Relaxed structures from a DFT study of CH3CH2CH2 adsorbed on Pt(111)

They can include metastable forms and reference structures, such as a clean host or a free molecule. Learned potentials proposed many of the starting structures, and made any amorphous part.

A slab (C3H7Pt76), relaxed in rev-vdW-DF2 with the first 38 atoms held:
86
Lattice="12.1874 0 0 -6.0937 10.5546 0 0 0 25" pbc="T T F"
Pt 0 0 6
Pt 4.811 0.555 6
Pt 9.622 1.111 6
Pt 2.245 1.667 6
Pt 7.056 2.222 6
Pt -0.321 2.777 6
Pt 4.49 3.333 6
Pt 9.301 3.889 6
Pt 1.924 4.444 6
Pt 6.735 5 6
Pt -0.641 5.555 6
Pt 4.169 6.111 6
Pt -3.207 6.666 6
Pt 1.604 7.222 6
Pt 6.414 7.777 6
Pt -0.962 8.333 6
Pt 3.849 8.888 6
Pt -3.528 9.444 6
Pt 1.283 9.999 6
Pt 3.207 0.37 8.283
Pt 8.018 0.926 8.283
Pt 0.641 1.481 8.283
Pt 5.452 2.037 8.283
Pt 10.263 2.592 8.283
Pt 2.886 3.148 8.283
Pt 7.697 3.703 8.283
Pt 0.321 4.259 8.283
Pt 5.132 4.814 8.283
Pt -2.245 5.37 8.283
Pt 2.566 5.925 8.283
Pt 7.377 6.481 8.283
Pt 0 7.036 8.283
Pt 4.811 7.592 8.283
Pt -2.566 8.147 8.283
Pt 2.245 8.703 8.283
Pt -5.132 9.258 8.283
Pt -0.321 9.814 8.283
Pt 4.49 10.369 8.283
Pt 1.613 0.187 10.539
Pt 6.417 0.739 10.541
Pt 11.229 1.295 10.541
Pt 8.657 2.408 10.538
Pt 1.29 2.96 10.542
Pt -1.278 4.071 10.54
Pt 8.338 5.181 10.538
Pt 0.973 5.734 10.538
Pt 5.776 6.294 10.541
Pt -1.599 6.849 10.54
Pt 3.213 7.399 10.538
Pt -4.165 7.962 10.542
Pt 0.646 8.513 10.541
Pt 5.457 9.073 10.541
Pt -1.919 9.632 10.54
Pt 2.889 10.181 10.542
Pt 3.862 1.867 10.572
Pt 6.078 3.515 10.575
Pt 3.545 4.613 10.574
Pt 0.01 0.009 12.832
Pt 4.821 0.556 12.832
Pt 9.637 1.117 12.833
Pt 2.254 1.67 12.83
Pt 7.076 2.223 12.828
Pt -0.309 2.787 12.834
Pt 9.315 3.896 12.832
Pt 1.931 4.455 12.831
Pt 6.753 5.016 12.828
Pt -0.632 5.565 12.832
Pt 4.178 6.126 12.832
Pt -3.193 6.676 12.834
Pt 1.615 7.229 12.833
Pt 6.426 7.788 12.836
Pt -0.951 8.338 12.835
Pt 3.86 8.898 12.834
Pt -3.518 9.452 12.835
Pt 1.294 10.004 12.834
Pt 4.502 3.341 13.035
C 4.482 3.345 15.122
H 4 2.392 15.396
H 6.513 2.669 15.446
H 3.812 4.177 15.392
H 6.326 4.432 15.441
C 5.845 3.491 15.768
C 5.722 3.482 17.299
H 5.089 4.311 17.648
H 5.276 2.54 17.652
H 6.712 3.587 17.764

A slab (C3H7Pt76), relaxed in rev-vdW-DF2 with the first 38 atoms held:
86
Lattice="12.1874 0 0 -6.0937 10.5546 0 0 0 25" pbc="T T F"
Pt 0 0 6
Pt 4.811 0.555 6
Pt 9.622 1.111 6
Pt 2.245 1.667 6
Pt 7.056 2.222 6
Pt -0.321 2.777 6
Pt 4.49 3.333 6
Pt 9.301 3.889 6
Pt 1.924 4.444 6
Pt 6.735 5 6
Pt -0.641 5.555 6
Pt 4.169 6.111 6
Pt -3.207 6.666 6
Pt 1.604 7.222 6
Pt 6.414 7.777 6
Pt -0.962 8.333 6
Pt 3.849 8.888 6
Pt -3.528 9.444 6
Pt 1.283 9.999 6
Pt 3.207 0.37 8.283
Pt 8.018 0.926 8.283
Pt 0.641 1.481 8.283
Pt 5.452 2.037 8.283
Pt 10.263 2.592 8.283
Pt 2.886 3.148 8.283
Pt 7.697 3.703 8.283
Pt 0.321 4.259 8.283
Pt 5.132 4.814 8.283
Pt -2.245 5.37 8.283
Pt 2.566 5.925 8.283
Pt 7.377 6.481 8.283
Pt 0 7.036 8.283
Pt 4.811 7.592 8.283
Pt -2.566 8.147 8.283
Pt 2.245 8.703 8.283
Pt -5.132 9.258 8.283
Pt -0.321 9.814 8.283
Pt 4.49 10.369 8.283
Pt 1.615 0.187 10.539
Pt 6.417 0.74 10.541
Pt 11.23 1.295 10.539
Pt 8.654 2.407 10.539
Pt 1.291 2.959 10.54
Pt -1.279 4.07 10.539
Pt 8.337 5.181 10.539
Pt 0.972 5.733 10.537
Pt 5.777 6.295 10.54
Pt -1.6 6.848 10.54
Pt 3.212 7.398 10.537
Pt -4.164 7.962 10.542
Pt 0.645 8.512 10.54
Pt 5.457 9.073 10.541
Pt -1.919 9.633 10.54
Pt 2.889 10.181 10.541
Pt 3.864 1.869 10.575
Pt 6.077 3.516 10.58
Pt 3.546 4.611 10.575
Pt 0.011 0.007 12.832
Pt 4.817 0.555 12.834
Pt 9.641 1.113 12.83
Pt 2.256 1.669 12.83
Pt 7.079 2.219 12.831
Pt -0.308 2.785 12.833
Pt 9.318 3.898 12.83
Pt 1.928 4.455 12.826
Pt 6.749 5.014 12.831
Pt -0.633 5.564 12.832
Pt 4.179 6.125 12.829
Pt -3.194 6.674 12.835
Pt 1.614 7.227 12.832
Pt 6.426 7.786 12.836
Pt -0.953 8.337 12.835
Pt 3.86 8.895 12.834
Pt -3.519 9.45 12.835
Pt 1.294 9.997 12.831
Pt 4.5 3.338 13.059
H 7.009 2.246 15.051
C 4.364 3.42 15.149
H 3.605 4.199 15.314
H 3.945 2.441 15.434
H 6.152 4.607 15.464
C 5.644 3.727 15.904
C 6.616 2.566 16.047
H 6.132 1.683 16.492
H 7.492 2.838 16.653
H 5.329 4.051 16.917

A slab (C3H7Pt76), relaxed in rev-vdW-DF2 with the first 38 atoms held:
86
Lattice="12.1874 0 0 -6.0937 10.5546 0 0 0 25" pbc="T T F"
Pt 0 0 6
Pt 4.811 0.555 6
Pt 9.622 1.111 6
Pt 2.245 1.667 6
Pt 7.056 2.222 6
Pt -0.321 2.777 6
Pt 4.49 3.333 6
Pt 9.301 3.889 6
Pt 1.924 4.444 6
Pt 6.735 5 6
Pt -0.641 5.555 6
Pt 4.169 6.111 6
Pt -3.207 6.666 6
Pt 1.604 7.222 6
Pt 6.414 7.777 6
Pt -0.962 8.333 6
Pt 3.849 8.888 6
Pt -3.528 9.444 6
Pt 1.283 9.999 6
Pt 3.207 0.37 8.283
Pt 8.018 0.926 8.283
Pt 0.641 1.481 8.283
Pt 5.452 2.037 8.283
Pt 10.263 2.592 8.283
Pt 2.886 3.148 8.283
Pt 7.697 3.703 8.283
Pt 0.321 4.259 8.283
Pt 5.132 4.814 8.283
Pt -2.245 5.37 8.283
Pt 2.566 5.925 8.283
Pt 7.377 6.481 8.283
Pt 0 7.036 8.283
Pt 4.811 7.592 8.283
Pt -2.566 8.147 8.283
Pt 2.245 8.703 8.283
Pt -5.132 9.258 8.283
Pt -0.321 9.814 8.283
Pt 4.49 10.369 8.283
Pt 1.612 0.188 10.539
Pt 6.415 0.742 10.541
Pt 11.226 1.295 10.541
Pt 8.655 2.409 10.538
Pt 1.287 2.96 10.541
Pt -1.282 4.072 10.541
Pt 8.337 5.182 10.539
Pt 0.97 5.735 10.538
Pt 5.776 6.295 10.541
Pt -1.601 6.851 10.54
Pt 3.211 7.4 10.537
Pt -4.166 7.964 10.541
Pt 0.643 8.517 10.54
Pt 5.456 9.073 10.541
Pt -1.921 9.635 10.54
Pt 2.887 10.183 10.541
Pt 3.86 1.869 10.572
Pt 6.079 3.517 10.574
Pt 3.544 4.612 10.575
Pt 0.006 0.012 12.833
Pt 4.817 0.56 12.831
Pt 9.63 1.121 12.832
Pt 2.249 1.671 12.832
Pt 7.069 2.231 12.83
Pt -0.316 2.788 12.834
Pt 9.308 3.899 12.834
Pt 1.92 4.456 12.828
Pt 6.748 5.013 12.831
Pt -0.639 5.569 12.834
Pt 4.177 6.132 12.829
Pt -3.199 6.678 12.834
Pt 1.61 7.234 12.831
Pt 6.424 7.789 12.836
Pt -0.955 8.341 12.834
Pt 3.856 8.903 12.833
Pt -3.522 9.454 12.835
Pt 1.289 10.01 12.834
Pt 4.495 3.344 13.036
C 4.518 3.336 15.123
H 4.143 2.337 15.4
H 5.585 3.406 15.389
H 4.069 5.431 15.438
H 2.648 4.371 15.455
C 3.706 4.439 15.771
C 3.793 4.348 17.301
H 4.833 4.456 17.644
H 3.414 3.38 17.659
H 3.194 5.143 17.767

A slab (C3H7Pt76), relaxed in rev-vdW-DF2 with the first 38 atoms held:
86
Lattice="12.1874 0 0 -6.0937 10.5546 0 0 0 25" pbc="T T F"
Pt 0 0 6
Pt 4.811 0.555 6
Pt 9.622 1.111 6
Pt 2.245 1.667 6
Pt 7.056 2.222 6
Pt -0.321 2.777 6
Pt 4.49 3.333 6
Pt 9.301 3.889 6
Pt 1.924 4.444 6
Pt 6.735 5 6
Pt -0.641 5.555 6
Pt 4.169 6.111 6
Pt -3.207 6.666 6
Pt 1.604 7.222 6
Pt 6.414 7.777 6
Pt -0.962 8.333 6
Pt 3.849 8.888 6
Pt -3.528 9.444 6
Pt 1.283 9.999 6
Pt 3.207 0.37 8.283
Pt 8.018 0.926 8.283
Pt 0.641 1.481 8.283
Pt 5.452 2.037 8.283
Pt 10.263 2.592 8.283
Pt 2.886 3.148 8.283
Pt 7.697 3.703 8.283
Pt 0.321 4.259 8.283
Pt 5.132 4.814 8.283
Pt -2.245 5.37 8.283
Pt 2.566 5.925 8.283
Pt 7.377 6.481 8.283
Pt 0 7.036 8.283
Pt 4.811 7.592 8.283
Pt -2.566 8.147 8.283
Pt 2.245 8.703 8.283
Pt -5.132 9.258 8.283
Pt -0.321 9.814 8.283
Pt 4.49 10.369 8.283
Pt 1.607 0.18 10.541
Pt 6.419 0.738 10.541
Pt 11.23 1.302 10.541
Pt 3.852 1.848 10.54
Pt 8.668 2.409 10.539
Pt 1.284 2.962 10.541
Pt 6.096 3.515 10.542
Pt 3.524 4.627 10.539
Pt 8.342 5.182 10.54
Pt 5.774 6.292 10.54
Pt 3.204 7.4 10.539
Pt -4.161 7.955 10.538
Pt 0.644 8.513 10.541
Pt 5.455 9.069 10.538
Pt -1.92 9.62 10.536
Pt 2.891 10.181 10.539
Pt -1.271 4.092 10.577
Pt 0.945 5.735 10.577
Pt -1.589 6.832 10.576
Pt 4.82 0.562 12.833
Pt 9.624 1.112 12.831
Pt 2.259 1.668 12.831
Pt 7.061 2.227 12.834
Pt -0.309 2.769 12.831
Pt 4.5 3.337 12.834
Pt 9.304 3.892 12.829
Pt 1.94 4.45 12.834
Pt 6.741 5.006 12.835
Pt 4.18 6.115 12.835
Pt -3.205 6.674 12.83
Pt 1.616 7.228 12.83
Pt 6.42 7.783 12.832
Pt -0.956 8.347 12.826
Pt 3.858 8.892 12.833
Pt -3.518 9.447 12.833
Pt 1.292 10.003 12.834
Pt -6.084 10.549 12.832
Pt -0.633 5.56 13.06
H -0.357 2.841 15.058
C -0.646 5.721 15.149
H -1.147 6.687 15.315
H 0.417 5.815 15.426
H -2.329 4.393 15.482
C -1.33 4.603 15.912
C -0.529 3.318 16.053
H 0.464 3.503 16.489
H -1.055 2.573 16.667
H -1.531 5.007 16.926
